Relaxed surfaces of ZrPdPb (P63/mmc)

Miller indices refer to the conventional cell with roughly a = 4.7 Å, c = 6.1 Å. A slab's termination, or an adsorbate's site, needn't be the most stable one. Unless it was free, the lattice is the bulk crystal's, which may come from another functional.

A (0001) slab (12 Pb, 12 Pd and 12 Zr atoms), relaxed in r2SCAN:
36
Lattice="4.7542 0 0 0 8.2345 0 0 0 33.4888" pbc="T T F"
Zr 0 8.135 7.917
Pb 2.377 1.523 8.601
Pb 0 5.332 8.669
Pd 2.377 6.904 9.221
Pd 0 2.659 9.332
Zr 2.377 4.121 10.441
Zr 0 8.214 10.635
Pd 2.377 1.375 11.735
Pd 0 5.493 11.655
Pb 0 2.777 12.23
Pb 2.377 6.835 12.226
Zr 0 0.019 13.597
Zr 2.377 4.105 13.647
Pd 0 2.746 15.187
Pd 2.377 6.864 15.176
Pb 2.377 1.365 15.272
Pb 0 5.504 15.287
Zr 2.377 4.101 16.72
Zr 0 0.016 16.768
Pb 0 2.753 18.217
Pb 2.377 6.848 18.202
Pd 2.377 1.371 18.302
Pd 0 5.488 18.313
Zr 0 0.012 19.842
Zr 2.377 4.099 19.892
Pb 2.377 1.341 21.258
Pb 0 5.517 21.263
Pd 0 2.743 21.754
Pd 2.377 6.859 21.833
Zr 2.377 4.137 22.854
Zr 0 8.231 23.047
Pd 2.377 1.458 24.157
Pd 0 5.448 24.267
Pb 2.377 7.02 24.819
Pb 0 2.594 24.888
Zr 2.377 4.217 25.572

A (0001) slab (6 Pb, 6 Pd and 6 Zr atoms), relaxed in r2SCAN with the first 9 atoms held:
18
Lattice="4.7542 0 0 -2.3771 4.1172 0 0 0 31.9481" pbc="T T F"
Zr 0 0 12.122
Pd 2.377 1.372 13.663
Pb 0 2.745 13.663
Zr 0 0 15.204
Pb 2.377 1.372 16.744
Pd 0 2.745 16.744
Zr 0 0 18.285
Pd 2.377 1.372 19.826
Pb 0 2.745 19.826
Pb 0 2.745 7.439
Pd 2.377 1.372 7.864
Zr 0 0 8.858
Pb 2.377 1.372 10.642
Pd 0 2.745 10.59
Zr 0 0 21.387
Pd 0 2.745 22.826
Pb 2.377 1.372 23.269
Zr 0 0 24.208

A (10-12) slab (10 Pb, 10 Pd and 10 Zr atoms), relaxed in r2SCAN:
30
Lattice="4.7542 0 0 0 10.2854 0 0 0 25.6905" pbc="T T F"
Pb 2.377 1.726 7.441
Pb 2.377 5.594 7.879
Zr 0 3.604 7.952
Pd 0 7.018 7.971
Zr 2.377 8.894 8.119
Pd 0 0.546 8.395
Pd 2.377 3.501 9.886
Pb 0 8.73 10.147
Zr 0 5.502 10.283
Zr 2.377 0.371 10.426
Pd 2.377 7.343 10.445
Pb 0 2.411 10.796
Pb 2.377 5.322 12.291
Pd 0 0.219 12.472
Zr 2.377 2.243 12.845
Zr 0 7.386 12.845
Pd 0 4.266 13.218
Pb 2.377 9.449 13.4
Pb 0 2.075 14.895
Pd 2.377 7.429 15.246
Zr 2.377 4.115 15.265
Zr 0 9.27 15.407
Pb 0 6.042 15.543
Pd 2.377 0.985 15.804
Pd 0 3.939 17.296
Zr 2.377 5.877 17.571
Zr 0 0.882 17.739
Pd 0 7.753 17.72
Pb 2.377 9.177 17.811
Pb 2.377 2.76 18.249

A (10-11) slab (20 Pb, 20 Pd and 20 Zr atoms), relaxed in r2SCAN with the first 30 atoms held:
60
Lattice="4.7542 0 0 0 14.8234 0 0 0 32.1177" pbc="T T F"
Pb 2.377 2.594 12.635
Pb 0 10.006 12.635
Zr 0 0.55 12.921
Zr 2.377 7.962 12.921
Pb 0 5.918 13.206
Pb 2.377 13.33 13.206
Pd 2.377 5.156 14.347
Pd 0 12.568 14.347
Zr 0 3.113 14.632
Zr 2.377 10.524 14.632
Pd 2.377 1.069 14.918
Pd 0 8.481 14.918
Pb 0 0.307 16.059
Pb 2.377 7.718 16.059
Zr 0 5.675 16.344
Zr 2.377 13.087 16.344
Pb 2.377 3.631 16.629
Pb 0 11.043 16.629
Pd 0 2.869 17.771
Pd 2.377 10.281 17.771
Zr 2.377 0.825 18.056
Zr 0 8.237 18.056
Pd 2.377 6.194 18.341
Pd 0 13.605 18.341
Pb 0 5.431 19.482
Pb 2.377 12.843 19.482
Zr 2.377 3.388 19.768
Zr 0 10.799 19.768
Pb 0 1.344 20.053
Pb 2.377 8.756 20.053
Pb 0 3.255 7.069
Pd 0 0.546 7.233
Pd 2.377 4.949 8.095
Zr 2.377 14.439 8.327
Pd 0 12.851 8.374
Pb 2.377 11.453 8.719
Zr 0 5.521 9.235
Pb 2.377 7.717 9.219
Zr 2.377 2.885 9.62
Zr 0 9.885 9.571
Pb 0 1.009 9.871
Pd 2.377 0.102 10.965
Pd 0 7.558 11.011
Zr 0 12.716 11.029
Pd 0 3.584 11.259
Zr 2.377 5.368 11.358
Pd 2.377 10.976 11.539
Pd 0 7.916 21.131
Pd 2.377 0.486 21.197
Zr 0 13.311 21.416
Zr 2.377 5.868 21.472
Pd 0 3.855 21.78
Pd 2.377 11.227 21.771
Zr 0 1.01 23.046
Pb 2.377 2.968 22.983
Zr 2.377 8.298 23.043
Pb 0 10.255 22.989
Pb 0 6.316 23.487
Pb 2.377 14.075 23.799
Pd 0 12.833 23.946

A (10-13) slab (24 Pb, 24 Pd and 24 Zr atoms), relaxed in r2SCAN with the first 30 atoms held:
72
Lattice="9.5084 0 0 2.3771 13.8039 0 0 0 26.0292" pbc="T T F"
Pb 2.377 4.667 11.023
Pb 7.131 4.667 11.023
Zr 2.377 7.811 11.176
Zr 7.131 7.811 11.176
Pb 2.377 10.955 11.33
Pb 7.131 10.955 11.33
Pd 4.754 9.727 11.942
Pd 9.508 9.727 11.942
Zr 4.754 12.871 12.096
Zr 9.508 12.871 12.096
Pd 2.377 2.211 12.249
Pd 7.131 2.211 12.249
Pb 4.754 0.983 12.861
Pb 9.508 0.983 12.861
Zr 4.754 4.127 13.015
Zr 9.508 4.127 13.015
Pb 4.754 7.271 13.168
Pb 9.508 7.271 13.168
Pd 2.377 6.043 13.781
Pd 7.131 6.043 13.781
Zr 2.377 9.187 13.934
Zr 7.131 9.187 13.934
Pd 2.377 12.331 14.087
Pd 7.131 12.331 14.087
Pb 4.754 11.103 14.7
Pb 9.508 11.103 14.7
Zr 2.377 0.443 14.853
Zr 7.131 0.443 14.853
Pb 2.377 3.587 15.006
Pb 7.131 3.587 15.006
Pb 9.511 4.481 7.615
Pb 4.752 4.52 7.8
Zr 9.511 1.463 7.94
Zr 2.306 6.299 8.476
Zr 7.205 6.3 8.472
Pb 4.754 8.103 8.519
Pd 2.354 3.168 8.617
Pd 7.154 3.182 8.609
Pb 9.509 8.216 8.552
Pb 2.541 0.37 8.918
Pb 6.958 0.396 8.9
Pd 2.408 9.505 9.003
Pd 7.1 9.491 9.003
Zr 4.752 11.187 9.462
Zr 9.512 11.233 9.47
Zr 4.752 2.418 10.07
Pd 2.365 13.504 10.191
Zr 9.507 2.696 10.356
Pd 9.509 5.913 10.352
Pd 7.138 13.476 10.356
Pd 4.754 5.98 10.477
Pd 9.509 2.274 15.552
Pd 4.754 2.342 15.677
Zr 4.756 5.559 15.673
Pd 9.501 8.583 15.673
Pd 4.766 8.555 15.838
Zr 9.51 5.837 15.959
Zr 7.128 10.826 16.559
Zr 2.379 10.871 16.567
Pd 4.724 12.554 17.027
Pd 9.539 12.568 17.027
Pb 2.213 7.884 17.112
Pb 7.304 7.858 17.129
Pd 2.4 5.087 17.412
Pd 7.108 5.073 17.42
Pb 4.753 0.039 17.477
Pb 9.509 0.152 17.511
Zr 2.448 1.956 17.553
Zr 7.058 1.954 17.557
Zr 4.751 6.791 18.09
Pb 9.51 3.734 18.229
Pb 4.751 3.773 18.414

A (11-24) slab (16 Pb, 16 Pd and 16 Zr atoms), relaxed in r2SCAN:
48
Lattice="8.2345 0 0 0 11.331 0 0 0 24.0503" pbc="T T F"
Pb 6.84 4.432 7.375
Pb 1.394 10.097 7.375
Zr 8.183 1.551 7.784
Zr 0.051 7.216 7.784
Pd 1.338 4.47 8.053
Pd 6.897 10.135 8.053
Pb 2.885 2.225 8.253
Pb 5.35 7.89 8.253
Zr 4.147 5.143 8.744
Zr 4.088 10.808 8.744
Pd 5.532 2.5 8.974
Pd 2.702 8.165 8.974
Pd 1.374 0.426 9.955
Pd 6.861 6.091 9.955
Zr 8.217 3.273 10.147
Zr 0.018 8.939 10.147
Pb 6.812 0.457 10.245
Pb 1.422 6.123 10.245
Pd 2.794 3.795 10.847
Pd 5.44 9.461 10.847
Zr 4.069 1.321 11.334
Zr 4.165 6.987 11.334
Pb 5.491 4.183 11.406
Pb 2.744 9.848 11.406
Pb 1.373 2.203 12.644
Pb 6.861 7.868 12.644
Zr 8.186 5.064 12.716
Zr 0.048 10.73 12.716
Pd 6.912 2.59 13.203
Pd 1.323 8.256 13.203
Pb 5.54 0.263 13.806
Pb 2.695 5.928 13.806
Zr 4.099 3.112 13.904
Zr 4.135 8.777 13.904
Pd 2.744 0.294 14.096
Pd 5.491 5.96 14.096
Pd 1.415 3.886 15.076
Pd 6.819 9.551 15.076
Zr 0.029 1.242 15.307
Zr 8.205 6.908 15.307
Pb 7.002 4.161 15.797
Pb 1.232 9.826 15.797
Pd 5.455 1.916 15.998
Pd 2.78 7.581 15.998
Zr 4.066 4.834 16.266
Zr 4.168 10.5 16.266
Pb 2.723 1.954 16.675
Pb 5.512 7.619 16.675

A (11-20) slab (10 Pb, 10 Pd and 10 Zr atoms), relaxed in r2SCAN:
30
Lattice="6.1629 0 0 0 8.2345 0 0 0 24.5084" pbc="T T F"
Pb 4.622 1.453 7.179
Pb 1.541 6.782 7.179
Pd 1.541 1.432 7.533
Pd 4.622 6.802 7.533
Zr 0 4.117 7.73
Zr 3.081 4.117 7.73
Zr 0 0 9.62
Zr 3.081 0 9.62
Pd 4.622 2.675 9.848
Pd 1.541 5.56 9.848
Pb 1.541 2.73 9.963
Pb 4.622 5.505 9.963
Pd 1.541 1.309 12.254
Pb 4.622 1.343 12.254
Zr 0 4.117 12.254
Zr 3.081 4.117 12.254
Pb 1.541 6.892 12.254
Pd 4.622 6.926 12.254
Pb 1.541 2.73 14.546
Pb 4.622 5.505 14.546
Pd 4.622 2.675 14.66
Pd 1.541 5.56 14.66
Zr 0 0 14.888
Zr 3.081 0 14.888
Zr 0 4.117 16.778
Zr 3.081 4.117 16.778
Pd 1.541 1.432 16.975
Pd 4.622 6.802 16.975
Pb 4.622 1.453 17.329
Pb 1.541 6.782 17.329
